Relaxed surfaces of As2Se3 (C2/m)

Miller indices refer to the conventional cell with roughly a = 13.6 Å, b = 3.7 Å, c = 18.7 Å, beta = 94.6°. A slab's termination, or an adsorbate's site, needn't be the most stable one. Unless it was free, the lattice is the bulk crystal's, which may come from another functional.

A (20-3) slab (24 As and 36 Se atoms), relaxed in r2SCAN+D4 with the first 40 atoms held:
60
Lattice="3.7239 0 0 1.8619 26.821 0 0 0 32.6198" pbc="T T F"
As 3.724 13.727 11.915
Se 1.862 15.371 12.14
Se 1.862 1.102 12.214
Se 3.724 18.377 12.278
As 3.724 2.982 12.547
Se 1.862 5.022 12.733
As 1.862 20.187 12.761
As 3.724 7.715 13.206
Se 1.862 9.346 13.448
Se 3.724 22.011 13.603
Se 3.724 12.644 14.052
Se 1.862 25.308 14.207
As 1.862 0.119 14.449
Se 3.724 2.812 14.922
As 1.862 14.468 14.894
As 1.862 4.852 15.108
Se 3.724 6.731 15.441
Se 3.724 16.277 15.377
Se 1.862 19.284 15.515
As 3.724 20.927 15.74
As 1.862 8.98 16.879
Se 3.724 10.624 17.105
Se 1.862 13.631 17.243
Se 1.862 23.176 17.178
As 3.724 25.056 17.511
Se 3.724 0.275 17.697
As 3.724 15.44 17.726
As 1.862 2.968 18.171
Se 3.724 4.599 18.413
Se 1.862 17.264 18.568
Se 1.862 7.897 19.016
Se 3.724 20.561 19.172
As 1.862 22.193 19.414
As 3.724 9.721 19.858
Se 3.724 24.886 19.887
As 3.724 0.105 20.073
Se 1.862 11.53 20.342
Se 1.862 1.984 20.406
Se 3.724 14.537 20.479
As 1.862 16.18 20.705
As 1.862 18.435 6.961
Se 3.724 20.082 7.139
Se 1.862 17.443 9.104
As 3.724 19.265 9.95
Se 1.862 21.077 10.436
Se 3.724 8.878 22.217
Se 3.724 18.339 22.152
As 1.862 20.199 22.499
Se 3.724 22.281 22.644
As 1.862 10.692 22.671
As 1.862 24.895 23.071
Se 3.724 26.511 23.324
Se 3.724 12.564 23.451
Se 1.862 15.664 24.064
As 3.724 17.271 24.363
Se 1.862 20.074 24.865
As 3.724 22.136 25.008
Se 1.862 24.034 25.324
Se 1.862 10.034 25.562
As 3.724 11.686 25.65

A (20-1) slab (16 As and 24 Se atoms), relaxed in r2SCAN+D4 with the first 25 atoms held:
40
Lattice="3.7239 0 0 1.8619 19.9706 0 0 0 30.7552" pbc="T T F"
Se 1.862 3.952 11.586
As 1.862 12.971 11.681
As 3.724 1.951 11.762
Se 1.862 0.141 12.242
Se 3.724 10.399 12.609
As 1.862 8.537 13.462
Se 1.862 17.434 13.618
As 1.862 4.075 13.978
Se 3.724 6.741 14.108
Se 1.862 13.23 14.11
As 3.724 15.896 14.239
Se 3.724 2.537 14.6
As 3.724 11.433 14.755
Se 1.862 9.571 15.608
Se 3.724 19.83 15.975
As 3.724 6.999 16.536
As 1.862 18.02 16.456
Se 3.724 16.019 16.632
Se 1.862 5.463 17.138
Se 1.862 12.857 17.748
Se 3.724 2.302 18.253
As 3.724 11.321 18.349
As 1.862 0.301 18.43
Se 1.862 18.461 18.91
Se 1.862 8.749 19.277
Se 3.724 18.814 6.97
As 1.862 17.336 7.713
Se 3.724 1.508 9.305
As 3.724 19.67 9.806
Se 1.862 17.662 10.057
Se 3.724 14.496 11.092
As 3.724 6.888 20.177
As 3.724 2.425 20.64
Se 3.724 11.64 20.738
Se 1.862 5.105 20.81
Se 1.862 0.894 21.273
As 1.862 9.826 21.384
Se 3.724 7.96 22.294
As 1.862 5.376 23.246
Se 3.724 3.869 23.831
